Relaxed structures from a DFT study of the etch step (*N)3SiF + HF(g) → (*N)2SiF2 + *NH (HF breaking the Si-N back bond, with a neighbouring group of the surface as the proton's relay) on amorphous Si3N4 with 4.3 NH2 and 4.3 NH per nm²

They can include metastable forms, forms that only their symmetry keeps from distorting, and reference structures, such as a clean host or a free molecule. Many lattices were held, and may come from another functional. Learned potentials proposed many of the starting structures, and made any amorphous part.

A slab (2 F, 27 H, 45 N and 31 Si atoms), relaxed in r2SCAN+rVV10 with the first 39 atoms held:
105
Lattice="10.7284 0 0 0.5929 10.8538 0 0 0 25" pbc="T T F"
H 2.188 4.547 6
H 5.754 2.33 6.18
H 10.494 4.261 6.169
H 3.997 7.335 6.398
H 6.981 8.052 6.418
H 3.483 2.948 6.589
H 6.258 10.457 6.727
H 5.228 4.859 6.786
Si 1.007 4.577 6.898
H 1.956 8.568 7.009
H 10.335 1.802 7.179
N 3.734 6.919 7.282
Si 5.192 1.868 7.478
N 3.711 2.662 7.536
N 8.811 6.255 7.483
H 2.967 10.382 7.474
N 5.474 0.144 7.553
H 8.732 0.884 7.606
H 11.187 8.916 7.608
N 0.959 6.191 7.706
Si 7.428 7.49 7.714
N 8.138 0.096 7.828
Si 4.791 5.75 7.882
Si 2.231 7.385 7.867
N 10.335 8.554 8.019
N 1.193 3.546 8.275
Si 10.277 6.88 8.401
N 3.258 10.443 8.433
Si 10.619 2.415 8.501
N 6.178 6.616 8.522
Si 6.697 0.455 8.707
N 6.376 2.136 8.839
Si 2.889 3.427 8.774
Si 9.291 9.658 8.783
Si 8.696 4.95 8.914
N 7.897 8.588 8.904
N 9.094 3.269 8.985
N 3.942 4.813 9.137
N 2.371 7.853 9.543
N 0.542 1.127 9.545
Si 2.267 0.796 9.615
Si 3.489 9.257 9.628
Si 7.5 3.035 9.819
N 9.791 5.968 9.787
N 7.268 4.738 9.881
N 3.065 2.268 10.015
N 4.985 8.622 10.004
Si 6.644 8.909 10.045
Si 6.417 6.192 10.213
N 7.101 10.53 10.345
N 9.642 10.524 10.31
Si 3.886 5.107 10.824
N 3.435 10.56 10.803
Si 10.534 0.252 10.875
Si 1.956 7.063 11.101
N 7.06 7.568 11.088
N 5.01 6.279 11.245
N 2.254 5.355 11.253
N 7.816 2.481 11.443
Si 10.077 5.71 11.435
Si 8.425 10.349 11.51
N 4.611 3.802 11.63
Si 4.69 7.936 11.616
N 0.969 9.677 11.6
Si 3.614 2.459 11.652
N 10.575 4.104 11.798
N 11.103 7.056 11.762
N 3.033 7.995 12.135
N 4.737 1.279 12.246
N 10.494 1.337 12.242
Si 9.519 2.783 12.157
Si 4.386 10.7 12.255
Si 10.639 8.577 12.414
N 8.961 8.886 12.377
Si 6.449 1.796 12.493
N 8.725 5.999 12.505
Si 7.94 7.514 12.526
H 4.773 4.142 12.572
N 5.277 9.272 12.577
N 2.216 2.696 12.661
Si 1.629 4.374 12.666
Si 2.144 9.352 12.829
N 7.378 0.419 12.89
Si 1.28 1.374 13.217
N 2.946 10.814 13.308
H 8.988 5.701 13.438
H 5.742 9.105 13.463
H 6.561 3.873 13.583
F 2.942 4.923 13.597
H 7.82 10.695 13.706
N 6.373 2.909 13.838
N 0.864 8.797 13.874
N 9.157 2.998 13.966
F 0.709 4.737 14.007
N 7.1 7.649 14.04
H 9.347 3.96 14.233
H 8.195 2.747 14.254
H 5.513 2.878 14.374
H 6.51 6.889 14.353
H 9.908 2.435 14.472
H 1.007 8.032 14.523
N 0.681 1.675 14.837
H 7.642 8.006 14.816
H 0.498 0.802 15.324
H 1.318 2.226 15.403

A slab (2 F, 27 H, 45 N and 31 Si atoms), relaxed in r2SCAN+rVV10 with the first 39 atoms held:
105
Lattice="10.7284 0 0 0.5929 10.8538 0 0 0 25" pbc="T T F"
H 2.188 4.547 6
H 5.754 2.33 6.18
H 10.494 4.261 6.169
H 3.997 7.335 6.398
H 6.981 8.052 6.418
H 3.483 2.948 6.589
H 6.258 10.457 6.727
H 5.228 4.859 6.786
Si 1.007 4.577 6.898
H 1.956 8.568 7.009
H 10.335 1.802 7.179
N 3.734 6.919 7.282
Si 5.192 1.868 7.478
N 3.711 2.662 7.536
N 8.811 6.255 7.483
H 2.967 10.382 7.474
N 5.474 0.144 7.553
H 8.732 0.884 7.606
H 11.187 8.916 7.608
N 0.959 6.191 7.706
Si 7.428 7.49 7.714
N 8.138 0.096 7.828
Si 4.791 5.75 7.882
Si 2.231 7.385 7.867
N 10.335 8.554 8.019
N 1.193 3.546 8.275
Si 10.277 6.88 8.401
N 3.258 10.443 8.433
Si 10.619 2.415 8.501
N 6.178 6.616 8.522
Si 6.697 0.455 8.707
N 6.376 2.136 8.839
Si 2.889 3.427 8.774
Si 9.291 9.658 8.783
Si 8.696 4.95 8.914
N 7.897 8.588 8.904
N 9.094 3.269 8.985
N 3.942 4.813 9.137
N 2.371 7.853 9.543
Si 2.258 0.789 9.62
N 0.539 1.144 9.561
Si 3.497 9.258 9.629
Si 7.488 3.028 9.843
N 9.809 5.972 9.779
N 7.28 4.742 9.901
N 3.039 2.274 10.022
N 4.992 8.624 10.002
Si 6.65 8.92 10.048
Si 6.453 6.215 10.218
N 7.111 10.532 10.346
N 9.65 10.527 10.315
Si 3.976 5.114 10.813
N 3.435 10.557 10.801
Si 10.528 0.274 10.905
H 0.242 3.687 10.94
Si 1.989 7.095 11.132
N 7.07 7.597 11.102
N 5.052 6.297 11.256
N 7.735 2.412 11.45
N 2.398 5.387 11.419
Si 10.05 5.741 11.442
N 4.687 3.782 11.548
Si 8.435 10.331 11.515
Si 3.685 2.453 11.618
N 10.31 4.042 11.625
Si 4.714 7.959 11.626
N 0.967 9.694 11.615
N 0.399 7.055 11.733
N 3.051 8.037 12.149
N 4.75 1.256 12.214
N 10.509 1.393 12.254
Si 9.353 2.738 12.263
Si 4.373 10.71 12.264
H 5.172 4.006 12.413
Si 10.656 8.566 12.421
N 8.981 8.862 12.376
Si 6.438 1.742 12.548
N 8.786 6.042 12.551
Si 7.947 7.506 12.555
N 5.271 9.292 12.596
N 2.339 2.785 12.71
Si 2.14 9.405 12.85
N 7.391 0.371 12.909
Si 2.218 4.494 12.91
Si 1.28 1.487 13.244
H 8.593 5.305 13.226
N 2.339 0.034 13.295
H 5.816 9.149 13.441
H 7.904 10.665 13.746
F 1 4.951 13.82
N 6.186 2.818 13.852
N 8.992 3.262 13.873
F 3.435 4.935 13.87
N 0.879 8.793 13.876
N 7.029 7.637 14.024
H 6.855 3.513 14.145
H 6.317 6.931 14.184
H 5.297 2.864 14.325
H 9.871 3.471 14.346
H 8.522 2.565 14.441
H 1.02 8.055 14.554
N 0.751 1.889 14.829
H 7.605 7.697 14.855
H 10.76 1.274 15.192
H 1.497 1.947 15.513

A slab (2 F, 27 H, 45 N and 31 Si atoms), relaxed in r2SCAN+rVV10 with the first 39 atoms held:
105
Lattice="10.7284 0 0 0.5929 10.8538 0 0 0 25" pbc="T T F"
H 2.188 4.547 6
H 5.754 2.33 6.18
H 10.494 4.261 6.169
H 3.997 7.335 6.398
H 6.981 8.052 6.418
H 3.483 2.948 6.589
H 6.258 10.457 6.727
H 5.228 4.859 6.786
Si 1.007 4.577 6.898
H 1.956 8.568 7.009
H 10.335 1.802 7.179
N 3.734 6.919 7.282
Si 5.192 1.868 7.478
N 3.711 2.662 7.536
N 8.811 6.255 7.483
H 2.967 10.382 7.474
N 5.474 0.144 7.553
H 8.732 0.884 7.606
H 11.187 8.916 7.608
N 0.959 6.191 7.706
Si 7.428 7.49 7.714
N 8.138 0.096 7.828
Si 4.791 5.75 7.882
Si 2.231 7.385 7.867
N 10.335 8.554 8.019
N 1.193 3.546 8.275
Si 10.277 6.88 8.401
N 3.258 10.443 8.433
Si 10.619 2.415 8.501
N 6.178 6.616 8.522
Si 6.697 0.455 8.707
N 6.376 2.136 8.839
Si 2.889 3.427 8.774
Si 9.291 9.658 8.783
Si 8.696 4.95 8.914
N 7.897 8.588 8.904
N 9.094 3.269 8.985
N 3.942 4.813 9.137
N 2.371 7.853 9.543
Si 2.264 0.794 9.617
N 0.542 1.145 9.571
Si 3.486 9.261 9.63
Si 7.497 3.028 9.844
N 9.8 5.962 9.782
N 7.276 4.742 9.896
N 3.088 2.257 9.987
N 4.98 8.627 9.995
Si 6.638 8.92 10.039
Si 6.426 6.202 10.216
N 7.103 10.532 10.343
N 9.645 10.528 10.317
Si 3.931 5.092 10.825
N 3.427 10.559 10.808
Si 10.526 0.269 10.904
Si 1.961 7.072 11.103
N 7.032 7.594 11.1
N 5.013 6.286 11.247
N 2.305 5.344 11.288
Si 10.024 5.756 11.443
N 7.794 2.461 11.469
Si 8.424 10.341 11.512
Si 3.671 2.445 11.607
N 4.648 3.789 11.594
Si 4.702 7.946 11.612
N 0.96 9.683 11.613
N 11.103 7.057 11.739
N 10.505 4.114 11.801
N 3.035 7.991 12.136
N 4.742 1.263 12.231
N 10.493 1.356 12.289
Si 9.434 2.762 12.281
Si 1.433 4.229 12.305
Si 4.379 10.703 12.266
Si 10.637 8.571 12.423
N 8.959 8.863 12.372
N 2.212 2.705 12.529
H 5.094 3.998 12.487
N 8.726 6.034 12.515
Si 7.913 7.518 12.547
Si 6.447 1.775 12.57
N 5.261 9.275 12.587
Si 2.138 9.353 12.837
N 7.391 0.39 12.903
Si 1.308 1.394 13.218
H 8.502 5.307 13.183
N 2.934 10.817 13.309
H 5.759 9.115 13.458
H 7.873 10.676 13.732
F 1.358 4.856 13.796
N 6.165 2.86 13.851
N 9.056 3.22 13.917
N 0.866 8.776 13.875
N 7.029 7.642 14.034
H 6.919 3.391 14.258
H 9.757 3.812 14.346
H 6.382 6.894 14.259
H 5.365 2.711 14.457
H 1.001 8.022 14.537
H 8.777 2.485 14.556
H 7.604 7.826 14.847
N 1.131 1.772 14.913
H 0.603 2.598 15.164
H 2.695 2.091 15.305
H 0.812 0.988 15.474
F 3.631 2.289 15.514

A slab (2 F, 27 H, 45 N and 31 Si atoms), relaxed in r2SCAN+rVV10 with the first 39 atoms held:
105
Lattice="10.7284 0 0 0.5929 10.8538 0 0 0 25" pbc="T T F"
H 2.188 4.547 6
H 5.754 2.33 6.18
H 10.494 4.261 6.169
H 3.997 7.335 6.398
H 6.981 8.052 6.418
H 3.483 2.948 6.589
H 6.258 10.457 6.727
H 5.228 4.859 6.786
Si 1.007 4.577 6.898
H 1.956 8.568 7.009
H 10.335 1.802 7.179
N 3.734 6.919 7.282
Si 5.192 1.868 7.478
N 3.711 2.662 7.536
N 8.811 6.255 7.483
H 2.967 10.382 7.474
N 5.474 0.144 7.553
H 8.732 0.884 7.606
H 11.187 8.916 7.608
N 0.959 6.191 7.706
Si 7.428 7.49 7.714
N 8.138 0.096 7.828
Si 4.791 5.75 7.882
Si 2.231 7.385 7.867
N 10.335 8.554 8.019
N 1.193 3.546 8.275
Si 10.277 6.88 8.401
N 3.258 10.443 8.433
Si 10.619 2.415 8.501
N 6.178 6.616 8.522
Si 6.697 0.455 8.707
N 6.376 2.136 8.839
Si 2.889 3.427 8.774
Si 9.291 9.658 8.783
Si 8.696 4.95 8.914
N 7.897 8.588 8.904
N 9.094 3.269 8.985
N 3.942 4.813 9.137
N 2.371 7.853 9.543
Si 2.256 0.79 9.618
N 0.537 1.134 9.556
Si 3.49 9.26 9.629
Si 7.499 3.029 9.839
N 9.802 5.959 9.783
N 7.273 4.74 9.89
N 3.048 2.27 10.014
N 4.983 8.624 9.997
Si 6.641 8.918 10.041
Si 6.43 6.203 10.217
N 7.103 10.532 10.343
N 9.645 10.52 10.315
Si 3.932 5.099 10.823
N 3.434 10.561 10.804
Si 10.526 0.266 10.895
Si 1.965 7.077 11.105
N 7.042 7.591 11.1
N 5.017 6.287 11.249
N 2.309 5.348 11.287
Si 10.031 5.755 11.444
N 7.798 2.456 11.455
Si 8.426 10.334 11.512
Si 3.675 2.447 11.613
N 4.645 3.793 11.59
Si 4.704 7.948 11.616
N 0.965 9.688 11.615
N 11.107 7.06 11.737
N 10.528 4.115 11.811
N 3.038 7.999 12.138
N 4.745 1.269 12.24
N 10.503 1.369 12.257
Si 9.43 2.771 12.281
Si 1.438 4.262 12.34
Si 4.379 10.706 12.266
Si 10.642 8.573 12.424
N 8.963 8.86 12.374
H 5.13 4.005 12.46
N 8.719 6.014 12.503
Si 7.922 7.506 12.548
Si 6.46 1.778 12.557
N 2.262 2.736 12.649
N 5.265 9.28 12.587
Si 2.141 9.364 12.845
N 7.39 0.387 12.897
Si 1.261 1.394 13.249
H 8.622 5.331 13.25
N 2.938 10.838 13.305
H 5.768 9.118 13.455
H 7.882 10.683 13.734
N 6.216 2.875 13.829
F 1.4 4.95 13.792
N 9.023 3.226 13.903
N 0.868 8.783 13.875
N 7.04 7.638 14.035
H 3.049 3.062 14.111
H 6.93 3.517 14.136
H 6.41 6.878 14.271
H 8.539 2.501 14.423
H 5.376 2.861 14.394
H 9.886 3.407 14.416
H 1 8.039 14.548
N 0.768 1.852 14.825
H 7.619 7.834 14.843
F 3.518 3.122 14.96
H 0.088 1.236 15.253
H 1.529 2.016 15.476

A slab (2 F, 27 H, 45 N and 31 Si atoms), relaxed in r2SCAN+rVV10 with the first 39 atoms held:
105
Lattice="10.7284 0 0 0.5929 10.8538 0 0 0 25" pbc="T T F"
H 2.188 4.547 6
H 5.754 2.33 6.18
H 10.494 4.261 6.169
H 3.997 7.335 6.398
H 6.981 8.052 6.418
H 3.483 2.948 6.589
H 6.258 10.457 6.727
H 5.228 4.859 6.786
Si 1.007 4.577 6.898
H 1.956 8.568 7.009
H 10.335 1.802 7.179
N 3.734 6.919 7.282
Si 5.192 1.868 7.478
N 3.711 2.662 7.536
N 8.811 6.255 7.483
H 2.967 10.382 7.474
N 5.474 0.144 7.553
H 8.732 0.884 7.606
H 11.187 8.916 7.608
N 0.959 6.191 7.706
Si 7.428 7.49 7.714
N 8.138 0.096 7.828
Si 4.791 5.75 7.882
Si 2.231 7.385 7.867
N 10.335 8.554 8.019
N 1.193 3.546 8.275
Si 10.277 6.88 8.401
N 3.258 10.443 8.433
Si 10.619 2.415 8.501
N 6.178 6.616 8.522
Si 6.697 0.455 8.707
N 6.376 2.136 8.839
Si 2.889 3.427 8.774
Si 9.291 9.658 8.783
Si 8.696 4.95 8.914
N 7.897 8.588 8.904
N 9.094 3.269 8.985
N 3.942 4.813 9.137
N 2.371 7.853 9.543
Si 2.262 0.794 9.616
N 0.541 1.14 9.561
Si 3.487 9.261 9.629
Si 7.497 3.027 9.84
N 9.803 5.959 9.785
N 7.283 4.745 9.913
N 3.075 2.262 9.997
N 4.982 8.623 9.996
Si 6.64 8.916 10.041
Si 6.417 6.202 10.212
N 7.103 10.53 10.343
N 9.646 10.526 10.313
Si 3.922 5.098 10.824
N 3.435 10.56 10.802
Si 10.529 0.267 10.897
Si 1.96 7.08 11.11
N 7.044 7.579 11.093
N 5.01 6.289 11.249
N 2.298 5.349 11.284
Si 10.049 5.759 11.445
N 7.788 2.454 11.457
Si 8.427 10.343 11.51
Si 3.66 2.451 11.617
N 4.64 3.794 11.59
Si 4.691 7.951 11.614
N 0.973 9.686 11.604
N 11.102 7.07 11.747
N 10.514 4.115 11.813
N 3.033 8.001 12.143
N 4.741 1.27 12.237
N 10.49 1.356 12.268
Si 9.433 2.759 12.284
Si 1.441 4.24 12.338
Si 4.376 10.707 12.261
Si 10.644 8.591 12.431
N 8.963 8.865 12.365
Si 6.449 1.772 12.548
H 5.096 4.008 12.475
Si 7.906 7.538 12.545
N 2.229 2.714 12.578
N 8.792 6.063 12.594
N 5.269 9.279 12.581
N 7.386 0.388 12.901
H 8.302 5.241 12.948
Si 2.139 9.372 12.852
Si 1.276 1.411 13.241
N 2.945 10.839 13.308
H 5.768 9.134 13.455
H 7.87 10.669 13.728
N 6.183 2.886 13.82
F 1.403 4.929 13.788
N 8.988 3.217 13.896
N 0.86 8.817 13.876
N 7.007 7.637 14.024
H 9.53 6.272 14.109
H 6.24 6.982 14.14
H 6.951 3.41 14.217
H 8.642 2.434 14.443
H 5.41 2.735 14.449
H 9.805 3.563 14.395
H 0.919 8.105 14.593
N 0.781 1.878 14.814
H 7.616 7.547 14.833
F 9.77 6.556 15.003
H 0.164 1.227 15.286
H 1.534 2.13 15.443

A slab (2 F, 27 H, 45 N and 31 Si atoms), relaxed in r2SCAN+rVV10 with the first 39 atoms held:
105
Lattice="10.7284 0 0 0.5929 10.8538 0 0 0 25" pbc="T T F"
H 2.188 4.547 6
H 5.754 2.33 6.18
H 10.494 4.261 6.169
H 3.997 7.335 6.398
H 6.981 8.052 6.418
H 3.483 2.948 6.589
H 6.258 10.457 6.727
H 5.228 4.859 6.786
Si 1.007 4.577 6.898
H 1.956 8.568 7.009
H 10.335 1.802 7.179
N 3.734 6.919 7.282
Si 5.192 1.868 7.478
N 3.711 2.662 7.536
N 8.811 6.255 7.483
H 2.967 10.382 7.474
N 5.474 0.144 7.553
H 8.732 0.884 7.606
H 11.187 8.916 7.608
N 0.959 6.191 7.706
Si 7.428 7.49 7.714
N 8.138 0.096 7.828
Si 4.791 5.75 7.882
Si 2.231 7.385 7.867
N 10.335 8.554 8.019
N 1.193 3.546 8.275
Si 10.277 6.88 8.401
N 3.258 10.443 8.433
Si 10.619 2.415 8.501
N 6.178 6.616 8.522
Si 6.697 0.455 8.707
N 6.376 2.136 8.839
Si 2.889 3.427 8.774
Si 9.291 9.658 8.783
Si 8.696 4.95 8.914
N 7.897 8.588 8.904
N 9.094 3.269 8.985
N 3.942 4.813 9.137
N 2.371 7.853 9.543
Si 2.261 0.794 9.616
N 0.54 1.139 9.562
Si 3.487 9.259 9.628
Si 7.497 3.029 9.839
N 9.8 5.961 9.784
N 7.274 4.74 9.891
N 3.067 2.266 10.005
N 4.981 8.625 9.993
Si 6.639 8.919 10.039
Si 6.428 6.201 10.216
N 7.101 10.533 10.344
N 9.643 10.524 10.315
Si 3.927 5.095 10.824
N 3.431 10.559 10.804
Si 10.523 0.271 10.895
Si 1.963 7.072 11.104
N 7.035 7.594 11.1
N 5.015 6.284 11.246
N 2.302 5.343 11.281
Si 10.028 5.76 11.447
N 7.789 2.458 11.459
Si 8.424 10.341 11.512
Si 3.654 2.45 11.626
N 4.632 3.792 11.601
Si 4.705 7.945 11.61
N 0.966 9.694 11.616
N 11.104 7.065 11.736
N 10.516 4.123 11.823
N 3.038 7.995 12.136
N 4.74 1.27 12.242
N 10.482 1.365 12.267
Si 9.428 2.778 12.29
Si 1.44 4.247 12.339
Si 4.383 10.703 12.255
Si 10.642 8.578 12.423
N 8.962 8.868 12.372
Si 6.451 1.779 12.547
H 5.103 4.007 12.478
N 8.716 6.029 12.507
Si 7.917 7.518 12.547
N 2.216 2.709 12.596
N 5.265 9.277 12.583
Si 2.144 9.359 12.84
N 7.387 0.393 12.902
Si 1.272 1.386 13.215
H 8.587 5.344 13.244
N 2.948 10.831 13.305
H 5.775 9.12 13.448
H 7.852 10.67 13.723
N 6.188 2.89 13.82
F 1.416 4.935 13.788
N 9.016 3.209 13.908
N 0.87 8.786 13.875
N 7.036 7.657 14.036
H 6.956 3.431 14.194
H 6.366 6.925 14.25
H 9.727 3.7 14.446
H 8.648 2.47 14.493
H 5.422 2.748 14.46
H 0.998 8.035 14.542
H 7.628 7.791 14.848
N 0.797 1.655 14.887
H 10.718 1.071 15.102
H 1.545 1.314 15.487
H 0.413 2.995 15.622
F 10.783 3.754 16.138

A slab (2 F, 27 H, 45 N and 31 Si atoms), relaxed in r2SCAN+rVV10 with the first 39 atoms held:
105
Lattice="10.7284 0 0 0.5929 10.8538 0 0 0 25" pbc="T T F"
H 2.188 4.547 6
H 5.754 2.33 6.18
H 10.494 4.261 6.169
H 3.997 7.335 6.398
H 6.981 8.052 6.418
H 3.483 2.948 6.589
H 6.258 10.457 6.727
H 5.228 4.859 6.786
Si 1.007 4.577 6.898
H 1.956 8.568 7.009
H 10.335 1.802 7.179
N 3.734 6.919 7.282
Si 5.192 1.868 7.478
N 3.711 2.662 7.536
N 8.811 6.255 7.483
H 2.967 10.382 7.474
N 5.474 0.144 7.553
H 8.732 0.884 7.606
H 11.187 8.916 7.608
N 0.959 6.191 7.706
Si 7.428 7.49 7.714
N 8.138 0.096 7.828
Si 4.791 5.75 7.882
Si 2.231 7.385 7.867
N 10.335 8.554 8.019
N 1.193 3.546 8.275
Si 10.277 6.88 8.401
N 3.258 10.443 8.433
Si 10.619 2.415 8.501
N 6.178 6.616 8.522
Si 6.697 0.455 8.707
N 6.376 2.136 8.839
Si 2.889 3.427 8.774
Si 9.291 9.658 8.783
Si 8.696 4.95 8.914
N 7.897 8.588 8.904
N 9.094 3.269 8.985
N 3.942 4.813 9.137
N 2.371 7.853 9.543
Si 2.258 0.79 9.62
N 0.539 1.143 9.56
Si 3.496 9.258 9.629
Si 7.488 3.028 9.843
N 9.81 5.972 9.779
N 7.281 4.742 9.901
N 3.04 2.274 10.022
N 4.992 8.624 10.002
Si 6.65 8.92 10.048
Si 6.453 6.215 10.218
N 7.111 10.532 10.346
N 9.65 10.527 10.315
Si 3.976 5.113 10.814
N 3.435 10.557 10.801
Si 10.529 0.273 10.904
H 0.242 3.687 10.939
Si 1.989 7.095 11.132
N 7.07 7.597 11.102
N 5.052 6.297 11.256
N 7.736 2.412 11.45
N 2.397 5.387 11.418
Si 10.051 5.741 11.442
N 4.688 3.782 11.548
Si 8.435 10.331 11.515
Si 3.685 2.454 11.617
N 10.31 4.041 11.625
Si 4.714 7.959 11.626
N 0.967 9.693 11.615
N 0.398 7.055 11.732
N 3.05 8.038 12.149
N 4.75 1.256 12.215
N 10.51 1.392 12.254
Si 9.354 2.737 12.263
Si 4.373 10.711 12.264
H 5.173 4.003 12.413
Si 10.656 8.566 12.421
N 8.981 8.861 12.376
Si 6.44 1.742 12.547
N 8.788 6.042 12.552
Si 7.947 7.506 12.554
N 5.27 9.292 12.596
N 2.339 2.785 12.709
N 7.392 0.372 12.909
Si 2.218 4.495 12.91
Si 2.14 9.405 12.85
Si 1.281 1.488 13.244
H 8.598 5.308 13.23
N 2.339 0.034 13.295
H 5.815 9.149 13.442
H 7.903 10.664 13.745
N 6.188 2.825 13.845
F 1.001 4.954 13.82
N 8.995 3.258 13.874
F 3.436 4.936 13.868
N 0.878 8.795 13.877
N 7.025 7.636 14.022
H 6.866 3.508 14.146
H 6.308 6.934 14.175
H 5.31 2.855 14.338
H 9.875 3.469 14.344
H 8.533 2.556 14.443
H 1.019 8.058 14.556
N 0.756 1.896 14.829
H 7.599 7.686 14.857
H 10.775 1.277 15.204
H 1.507 1.97 15.506

A slab (2 F, 27 H, 45 N and 31 Si atoms), relaxed in r2SCAN+rVV10 with the first 39 atoms held:
105
Lattice="10.7284 0 0 0.5929 10.8538 0 0 0 25" pbc="T T F"
H 2.188 4.547 6
H 5.754 2.33 6.18
H 10.494 4.261 6.169
H 3.997 7.335 6.398
H 6.981 8.052 6.418
H 3.483 2.948 6.589
H 6.258 10.457 6.727
H 5.228 4.859 6.786
Si 1.007 4.577 6.898
H 1.956 8.568 7.009
H 10.335 1.802 7.179
N 3.734 6.919 7.282
Si 5.192 1.868 7.478
N 3.711 2.662 7.536
N 8.811 6.255 7.483
H 2.967 10.382 7.474
N 5.474 0.144 7.553
H 8.732 0.884 7.606
H 11.187 8.916 7.608
N 0.959 6.191 7.706
Si 7.428 7.49 7.714
N 8.138 0.096 7.828
Si 4.791 5.75 7.882
Si 2.231 7.385 7.867
N 10.335 8.554 8.019
N 1.193 3.546 8.275
Si 10.277 6.88 8.401
N 3.258 10.443 8.433
Si 10.619 2.415 8.501
N 6.178 6.616 8.522
Si 6.697 0.455 8.707
N 6.376 2.136 8.839
Si 2.889 3.427 8.774
Si 9.291 9.658 8.783
Si 8.696 4.95 8.914
N 7.897 8.588 8.904
N 9.094 3.269 8.985
N 3.942 4.813 9.137
N 2.371 7.853 9.543
Si 2.258 0.79 9.618
N 0.539 1.141 9.556
Si 3.493 9.26 9.632
Si 7.489 3.027 9.843
N 9.809 5.974 9.777
N 7.282 4.743 9.906
N 3.047 2.27 10.014
N 4.99 8.629 10.001
Si 6.648 8.923 10.046
Si 6.449 6.215 10.217
N 7.114 10.533 10.347
N 9.655 10.522 10.315
Si 3.974 5.111 10.816
N 3.427 10.56 10.808
Si 10.534 0.271 10.904
H 0.227 3.697 10.926
Si 1.987 7.094 11.132
N 7.061 7.601 11.104
N 5.049 6.297 11.253
N 7.742 2.407 11.448
N 2.392 5.386 11.415
Si 10.046 5.744 11.439
Si 8.439 10.329 11.515
Si 3.682 2.449 11.612
N 4.679 3.782 11.557
N 10.296 4.046 11.616
Si 4.715 7.959 11.624
N 0.966 9.691 11.624
N 0.396 7.052 11.736
N 3.051 8.035 12.147
N 4.749 1.256 12.218
N 10.518 1.395 12.245
Si 9.366 2.723 12.254
Si 4.369 10.711 12.271
H 5.174 3.985 12.425
Si 10.657 8.562 12.429
N 8.982 8.858 12.377
Si 6.444 1.739 12.551
N 8.795 6.053 12.565
Si 7.941 7.514 12.554
N 5.265 9.292 12.6
N 2.321 2.775 12.679
N 7.398 0.368 12.909
Si 2.22 4.476 12.897
Si 2.138 9.394 12.859
H 8.444 5.28 13.12
N 2.336 0.023 13.312
Si 1.283 1.468 13.265
H 5.818 9.153 13.44
N 6.199 2.858 13.818
F 0.988 4.881 13.831
H 7.941 10.674 13.756
N 9.037 3.229 13.883
F 3.414 4.939 13.869
N 0.883 8.772 13.879
N 7.014 7.63 14.019
H 6.988 3.346 14.219
H 9.778 3.838 14.215
H 6.283 6.94 14.157
H 5.393 2.782 14.42
H 8.93 2.465 14.542
H 1.02 8.039 14.561
N 0.82 1.694 14.899
H 7.585 7.655 14.856
H 0.537 2.603 15.233
H 1.456 1.266 15.558

A slab (2 F, 27 H, 45 N and 31 Si atoms), relaxed in r2SCAN+rVV10 with the first 39 atoms held:
105
Lattice="10.7284 0 0 0.5929 10.8538 0 0 0 25" pbc="T T F"
H 2.188 4.547 6
H 5.754 2.33 6.18
H 10.494 4.261 6.169
H 3.997 7.335 6.398
H 6.981 8.052 6.418
H 3.483 2.948 6.589
H 6.258 10.457 6.727
H 5.228 4.859 6.786
Si 1.007 4.577 6.898
H 1.956 8.568 7.009
H 10.335 1.802 7.179
N 3.734 6.919 7.282
Si 5.192 1.868 7.478
N 3.711 2.662 7.536
N 8.811 6.255 7.483
H 2.967 10.382 7.474
N 5.474 0.144 7.553
H 8.732 0.884 7.606
H 11.187 8.916 7.608
N 0.959 6.191 7.706
Si 7.428 7.49 7.714
N 8.138 0.096 7.828
Si 4.791 5.75 7.882
Si 2.231 7.385 7.867
N 10.335 8.554 8.019
N 1.193 3.546 8.275
Si 10.277 6.88 8.401
N 3.258 10.443 8.433
Si 10.619 2.415 8.501
N 6.178 6.616 8.522
Si 6.697 0.455 8.707
N 6.376 2.136 8.839
Si 2.889 3.427 8.774
Si 9.291 9.658 8.783
Si 8.696 4.95 8.914
N 7.897 8.588 8.904
N 9.094 3.269 8.985
N 3.942 4.813 9.137
N 2.371 7.853 9.543
Si 2.258 0.79 9.62
N 0.539 1.144 9.561
Si 3.496 9.258 9.629
Si 7.488 3.028 9.843
N 9.809 5.972 9.779
N 7.28 4.742 9.901
N 3.039 2.274 10.022
N 4.992 8.625 10.002
Si 6.65 8.92 10.048
Si 6.453 6.215 10.218
N 7.111 10.532 10.346
N 9.65 10.527 10.315
Si 3.976 5.114 10.813
N 3.434 10.557 10.802
Si 10.529 0.273 10.905
H 0.242 3.686 10.94
Si 1.989 7.095 11.132
N 7.071 7.597 11.102
N 5.053 6.297 11.256
N 7.736 2.412 11.45
N 2.398 5.388 11.417
Si 10.05 5.74 11.442
N 4.688 3.782 11.548
Si 8.435 10.331 11.515
Si 3.686 2.453 11.617
N 10.309 4.041 11.626
Si 4.713 7.959 11.626
N 0.967 9.693 11.614
N 0.398 7.054 11.733
N 3.05 8.037 12.149
N 4.75 1.256 12.215
N 10.51 1.392 12.255
Si 9.353 2.736 12.264
Si 4.373 10.71 12.264
H 5.173 4.004 12.413
Si 10.656 8.566 12.421
N 8.981 8.862 12.377
Si 6.439 1.742 12.548
N 8.785 6.041 12.551
Si 7.947 7.506 12.555
N 5.269 9.291 12.597
N 2.34 2.786 12.708
Si 2.14 9.405 12.849
N 7.391 0.371 12.909
Si 2.219 4.496 12.908
Si 1.282 1.489 13.243
H 8.595 5.307 13.229
N 2.339 0.034 13.295
H 5.814 9.148 13.442
H 7.906 10.665 13.746
N 6.187 2.823 13.847
F 1 4.952 13.818
N 8.993 3.257 13.875
F 3.435 4.937 13.868
N 0.878 8.795 13.876
N 7.028 7.637 14.023
H 6.864 3.509 14.146
H 6.317 6.929 14.183
H 5.305 2.861 14.333
H 9.874 3.464 14.346
H 8.531 2.553 14.441
H 1.019 8.058 14.556
N 0.763 1.902 14.829
H 7.602 7.699 14.856
H 0.07 1.273 15.219
H 1.519 1.997 15.497
